Relaxed structures from a DFT study of N on O's site next to interstitial Li in HfO2 (P21/c)

They can include metastable forms and reference structures, such as a clean host or a free molecule. Learned potentials proposed many of the starting structures, and made any amorphous part.

A periodic cell (Hf48LiNO95, charge +3, net moment 1 μB), relaxed in r2SCAN:
145
Lattice="-4.2421 10.3633 -5.2226 4.2421 10.3633 5.2226 11.0983 -5.1817 -5.2226" pbc="T T T"
Hf 7.62 7.542 -8.951
O 6.156 6.433 -7.95
O 6.67 3.937 -7.736
O 6.613 9.106 -7.722
O 8.526 6.978 -7.113
O 8.503 1.747 -7.015
O 3.342 6.916 -7.017
Hf 5.095 2.816 -6.751
Hf -0.014 7.992 -6.728
Hf 5.051 7.983 -6.744
Hf 7.318 0.227 -6.32
Hf 2.188 5.392 -6.304
Hf 7.32 5.41 -6.332
Hf 2.193 10.563 -6.313
Hf 7.202 10.562 -6.271
O 9.054 -0.823 -6.059
O 3.927 4.334 -6.053
O 9.053 4.35 -6.055
O 9.038 9.505 -6.107
O -1.208 9.508 -6.019
O 3.92 9.504 -6.027
O 5.747 6.528 -5.351
O 10.821 11.687 -5.404
O 10.823 -3.867 -5.333
O 5.749 1.347 -5.343
O 11.043 1.334 -5.267
O 0.609 6.512 -5.317
O 10.862 6.52 -5.303
O 0.628 11.683 -5.335
O 5.698 11.697 -5.305
O 6.256 3.867 -5.139
O 1.107 9.015 -5.095
O 6.223 9.037 -5.111
O 8.063 6.078 -4.454
O 8.073 0.885 -4.416
O 2.917 6.033 -4.385
O 2.92 11.172 -4.382
O 8.027 11.204 -4.418
O -2.14 11.36 -4.436
Hf 4.664 4.975 -4.154
Hf 9.751 -0.221 -4.139
Hf 9.74 4.972 -4.132
Hf 4.649 10.128 -4.106
Hf -0.463 10.158 -4.139
Hf 9.77 10.162 -4.128
Hf 9.746 15.317 -4.134
Hf 6.875 2.387 -3.72
Hf 1.747 7.545 -3.68
Hf 6.878 7.573 -3.715
Hf 11.994 7.553 -3.672
Hf 1.805 12.676 -3.69
Hf 6.868 12.736 -3.688
Hf 11.999 12.756 -3.694
Hf 11.905 2.462 -3.608
O 8.619 8.636 -3.456
O 8.589 -1.738 -3.446
O 3.501 3.445 -3.447
O 8.607 3.454 -3.421
O 3.474 8.601 -3.41
O -1.627 8.654 -3.41
O 3.488 13.795 -3.427
O 8.605 13.793 -3.445
O 5.312 1.255 -2.74
O 10.39 1.255 -2.683
O 0.184 6.415 -2.698
O 5.318 6.446 -2.743
O 10.412 6.413 -2.708
O 0.157 11.634 -2.708
O 5.292 11.611 -2.708
O 10.433 11.624 -2.744
O 5.276 16.798 -2.709
O 5.789 -1.256 -2.495
O 0.696 3.922 -2.52
O 5.814 3.937 -2.537
O 10.928 3.893 -2.498
O 0.687 9.105 -2.483
O 5.798 9.103 -2.508
O 10.918 9.113 -2.507
O 0.602 14.245 -2.54
O 5.793 14.285 -2.499
Li -1.388 15.924 -2.013
O 2.515 1.734 -1.825
O 7.586 1.742 -1.78
O 12.742 1.702 -1.787
O 7.637 6.926 -1.826
O 12.695 6.933 -1.768
O 2.479 12.095 -1.772
O 7.612 12.095 -1.797
O 2.479 17.3 -1.789
O 2.485 6.88 -1.687
Hf 4.259 2.771 -1.579
Hf -0.916 2.792 -1.54
Hf 9.299 2.794 -1.5
Hf -0.873 7.991 -1.511
Hf 4.224 7.986 -1.535
Hf 9.355 8.005 -1.53
Hf 4.238 13.152 -1.519
Hf -0.829 13.081 -1.432
Hf 6.509 5.411 -1.162
Hf 1.34 0.253 -1.089
Hf 1.317 5.301 -1.137
Hf 11.519 5.41 -1.061
Hf 1.347 10.55 -1.068
Hf 6.448 10.573 -1.093
Hf 1.376 15.763 -1.074
O 3.119 4.315 -0.802
O 13.268 4.34 -0.846
O 8.202 4.359 -0.835
O 3.067 9.516 -0.826
O 8.172 9.499 -0.826
O 3.054 14.679 -0.825
O 4.896 6.514 -0.152
O 9.959 6.532 -0.096
O 4.859 11.678 -0.103
O 0.202 3.809 0.059
O 5.492 3.776 0.05
O 10.468 3.843 0.114
O 0.225 9.043 0.135
O 5.362 9.014 0.105
O 10.487 9.041 0.106
O 0.241 14.205 0.109
O 5.352 14.198 0.104
O 0.25 19.403 0.11
O 7.132 6.008 0.822
O 12.267 6.029 0.822
O 7.181 11.212 0.803
O 2.048 16.402 0.806
O 2.045 11.176 0.856
Hf 4.126 4.949 0.957
Hf 8.896 4.966 1.105
Hf 3.797 10.146 1.078
Hf 8.913 10.151 1.072
Hf 3.791 15.324 1.08
O 1.983 5.375 1.211
Hf 6.042 7.588 1.525
Hf 11.094 7.558 1.524
Hf 6.018 12.723 1.502
N 2.277 4.074 1.631
O 2.642 8.507 1.725
O 7.739 8.633 1.797
O 2.622 13.799 1.784
O 4.42 6.396 2.479
O 4.433 11.623 2.503
O 4.915 9.122 2.716
Hf 3.376 8.074 3.713

A periodic cell (Hf48LiNO95, charge +2), relaxed in r2SCAN:
145
Lattice="-4.2421 10.3633 -5.2226 4.2421 10.3633 5.2226 11.0983 -5.1817 -5.2226" pbc="T T T"
Hf 7.755 7.559 -8.932
O 6.189 6.452 -7.967
O 6.665 3.932 -7.725
O 6.68 9.113 -7.726
O 8.477 1.699 -7.039
O 3.38 6.911 -7.022
O 8.519 6.89 -7.046
Hf 5.105 2.811 -6.745
Hf -0.004 7.972 -6.75
Hf 5.096 8.008 -6.743
Hf 7.289 0.214 -6.303
Hf 2.218 5.409 -6.308
Hf 7.317 5.402 -6.32
Hf 2.187 10.57 -6.298
Hf 7.311 10.581 -6.309
O 9.002 -0.891 -5.991
O 3.926 4.316 -6.041
O 9.035 4.304 -6.018
O -1.171 9.488 -6.025
O 3.918 9.524 -6.024
O 9.037 9.496 -6.039
O 10.824 -3.874 -5.411
O 5.746 6.519 -5.353
O 0.601 11.71 -5.352
O 5.738 1.33 -5.333
O 10.854 1.35 -5.318
O 0.641 6.525 -5.329
O 10.82 6.504 -5.322
O 5.735 11.699 -5.322
O 10.853 11.695 -5.338
O 6.24 3.842 -5.117
O 1.12 9.034 -5.103
O 6.235 9.039 -5.124
O 8.055 0.881 -4.408
O 2.941 6.03 -4.415
O 8.042 6.051 -4.416
O -2.165 11.233 -4.422
O 8.052 11.238 -4.419
O 2.889 11.227 -4.318
Hf 4.671 4.964 -4.151
Hf 9.766 -0.208 -4.115
Hf 9.735 4.973 -4.113
Hf -0.446 10.126 -4.133
Hf 4.648 10.161 -4.127
Hf 9.766 10.153 -4.131
Hf 4.618 15.291 -4.082
Hf 9.763 15.331 -4.115
Hf 1.689 12.806 -3.809
Hf 6.866 2.372 -3.695
Hf 11.987 2.401 -3.67
Hf 1.771 7.543 -3.709
Hf 6.875 7.571 -3.719
Hf 11.978 7.594 -3.737
Hf 6.872 12.735 -3.692
Hf 11.974 12.739 -3.708
O 3.501 8.609 -3.459
O 8.59 -1.707 -3.399
O 3.487 3.446 -3.44
O 8.573 3.467 -3.391
O 8.603 8.635 -3.427
O -1.656 8.652 -3.419
O -1.61 13.817 -3.425
O 8.582 13.839 -3.418
O 3.422 13.723 -3.291
O 5.301 1.253 -2.721
O 10.425 1.27 -2.71
O 0.184 6.43 -2.713
O 5.316 6.439 -2.745
O 10.426 6.449 -2.711
O 0.351 11.615 -2.703
O 5.28 11.632 -2.704
O 10.406 11.626 -2.728
O 5.303 16.79 -2.717
O 5.799 -1.256 -2.487
O 0.691 3.919 -2.495
O 5.79 3.934 -2.504
O 10.876 3.929 -2.474
O 0.645 9.052 -2.516
O 5.808 9.116 -2.53
O 10.91 9.112 -2.497
O 0.707 14.278 -2.513
O 5.783 14.287 -2.479
O 12.798 6.781 -1.928
O 2.494 1.725 -1.811
O 7.595 1.724 -1.774
O 12.753 1.728 -1.821
O 2.515 6.889 -1.826
O 7.618 6.903 -1.798
O 7.625 12.094 -1.811
O 2.497 17.284 -1.805
Hf 4.211 2.818 -1.554
Hf 4.248 7.953 -1.576
Hf 9.313 2.791 -1.507
Hf -0.875 2.902 -1.532
Hf -0.931 7.956 -1.526
Hf 9.338 7.987 -1.525
Hf -0.883 13.181 -1.516
Hf 4.289 13.193 -1.427
Hf 1.381 0.201 -1.089
Hf 1.329 5.421 -1.087
Hf 6.45 5.405 -1.102
Hf 11.457 5.389 -1.054
Hf 1.226 10.459 -1.08
Hf 6.494 10.57 -1.12
Hf 1.348 15.765 -1.09
O 3.042 9.452 -0.883
O 2.451 12.126 -0.935
O 3.034 4.319 -0.807
O 13.245 4.301 -0.793
O 8.197 9.504 -0.822
O 3.092 14.738 -0.814
O 8.127 4.271 -0.744
O 4.876 6.503 -0.126
O 9.934 6.497 -0.091
O 4.975 11.686 -0.126
O 0.246 3.856 0.113
O 5.34 3.85 0.077
O 10.451 3.853 0.139
O 5.4 8.998 0.057
O 10.486 9.012 0.115
O 0.248 9.051 0.138
O 0.247 14.228 0.101
O 5.364 14.201 0.128
O 0.227 19.395 0.101
N 2.321 11.537 0.468
O 7.15 5.993 0.845
O 2.089 6.113 0.803
O 12.299 6.085 0.774
O 7.2 11.201 0.822
O 2.072 16.444 0.789
Hf 3.877 10.114 0.93
Hf 3.77 4.989 1.076
Hf 8.916 10.141 1.095
Hf 3.783 15.358 1.093
Hf 6.023 7.547 1.523
Hf 11.117 7.558 1.533
Hf 6.022 12.713 1.525
O 7.743 8.615 1.787
O 2.547 8.851 1.855
O 2.562 13.933 1.864
O 4.419 6.447 2.494
O 4.403 11.573 2.478
O 4.929 9.092 2.714
Li 2.937 10.688 3.349
Hf 3.378 7.955 3.705

A periodic cell (Hf48LiNO95), relaxed in r2SCAN:
145
Lattice="-4.2421 10.3633 -5.2226 4.2421 10.3633 5.2226 11.0983 -5.1817 -5.2226" pbc="T T T"
Hf 7.721 7.569 -8.923
Li 8.577 4.9 -8.086
O 6.121 6.513 -7.924
N 6.732 3.982 -7.74
O 6.676 9.117 -7.729
O 8.48 6.81 -7.066
O 8.51 1.706 -7.034
O 3.348 6.937 -6.999
Hf 5.143 2.85 -6.778
Hf -0.006 7.971 -6.773
Hf 5.079 8.01 -6.745
Hf 7.312 0.218 -6.316
Hf 2.202 5.391 -6.311
Hf 2.219 10.589 -6.341
Hf 7.307 10.585 -6.31
Hf 7.157 5.415 -6.216
O 9.023 4.358 -6.092
O -1.149 9.513 -6.066
O 9.034 -0.871 -6.033
O 3.931 4.334 -6.027
O 3.934 9.54 -6.047
O 9.013 9.463 -6.04
O 10.884 -3.847 -5.32
O 10.852 1.338 -5.336
O 5.756 1.355 -5.34
O 0.621 6.513 -5.339
O 10.848 6.513 -5.346
O 5.665 6.554 -5.279
O 0.637 11.693 -5.349
O 5.735 11.704 -5.336
O 10.834 11.69 -5.333
O 6.205 3.869 -5.056
O 1.17 9.006 -5.144
O 6.231 9.036 -5.109
O 8.051 0.869 -4.413
O 2.907 6.015 -4.386
O 8.027 6.057 -4.373
O -2.172 11.156 -4.361
O 2.919 11.217 -4.405
O 8.051 11.221 -4.418
Hf 9.76 4.977 -4.156
Hf -0.327 10.139 -4.207
Hf 9.769 -0.209 -4.138
Hf 4.625 4.96 -4.093
Hf 9.769 10.13 -4.138
Hf 4.656 10.156 -4.132
Hf 9.805 15.316 -4.105
Hf 6.874 2.376 -3.699
Hf 11.985 2.378 -3.701
Hf 1.772 7.543 -3.696
Hf 6.857 7.576 -3.667
Hf 11.988 7.552 -3.701
Hf 1.772 12.748 -3.69
Hf 6.882 12.734 -3.695
Hf 11.939 12.735 -3.692
O -1.598 8.646 -3.453
O 8.587 -1.705 -3.418
O 3.471 3.441 -3.409
O 8.603 3.458 -3.444
O 3.501 8.62 -3.435
O 8.592 8.634 -3.415
O -1.638 13.794 -3.434
O 3.492 13.812 -3.428
O 8.576 13.827 -3.435
O 5.303 1.263 -2.729
O 10.411 1.262 -2.725
O 0.191 6.438 -2.722
O 5.293 6.435 -2.694
O 10.414 6.435 -2.731
O 0.194 11.601 -2.74
O 5.294 11.622 -2.721
O 10.41 11.592 -2.725
O 5.305 16.799 -2.732
O 5.799 -1.244 -2.517
O 0.681 3.924 -2.496
O 5.784 3.925 -2.478
O 10.915 3.93 -2.509
O 0.703 9.104 -2.526
O 5.795 9.117 -2.494
O 10.915 9.097 -2.503
O 0.664 14.276 -2.492
O 5.794 14.292 -2.499
O 2.489 1.733 -1.772
O 7.617 1.745 -1.803
O 12.726 1.724 -1.803
O 2.498 6.915 -1.788
O 7.598 6.928 -1.77
O 12.731 6.905 -1.797
O 2.495 12.1 -1.791
O 7.62 12.096 -1.809
O 2.497 17.279 -1.798
Hf -0.889 2.804 -1.522
Hf 4.217 2.809 -1.518
Hf 9.349 2.819 -1.53
Hf -0.888 7.983 -1.526
Hf 4.227 7.99 -1.515
Hf 9.342 7.986 -1.52
Hf -0.911 13.149 -1.534
Hf 4.229 13.171 -1.52
Hf 1.336 0.194 -1.092
Hf 1.324 5.398 -1.087
Hf 6.437 5.398 -1.076
Hf 11.569 5.392 -1.078
Hf 1.328 10.579 -1.093
Hf 6.456 10.597 -1.09
Hf 1.324 15.76 -1.08
O 3.052 4.327 -0.813
O 8.165 4.324 -0.821
O 13.284 4.31 -0.808
O 3.05 9.505 -0.822
O 8.175 9.514 -0.82
O 3.05 14.683 -0.821
O 4.86 6.514 -0.097
O 9.982 6.515 -0.115
O 4.866 11.697 -0.108
O 5.353 3.841 0.124
O 10.473 3.846 0.106
O 0.244 3.851 0.109
O 0.236 9.026 0.094
O 5.36 9.024 0.107
O 10.479 9.028 0.103
O 0.238 14.2 0.107
O 5.359 14.203 0.112
O 0.271 19.376 0.063
O 2.055 6.034 0.821
O 7.172 6.028 0.825
O 12.291 6.045 0.827
O 2.058 11.217 0.81
O 7.174 11.224 0.823
O 2.06 16.394 0.81
Hf 3.782 4.963 1.096
Hf 8.908 4.964 1.082
Hf 3.79 10.144 1.082
Hf 8.907 10.151 1.078
Hf 3.779 15.333 1.084
Hf 6.004 7.553 1.52
Hf 11.125 7.554 1.517
Hf 5.99 12.732 1.53
O 2.617 8.63 1.789
O 7.74 8.621 1.774
O 2.62 13.805 1.796
O 4.432 6.43 2.504
O 4.429 11.609 2.505
O 4.934 9.106 2.707
Hf 3.353 7.988 3.693
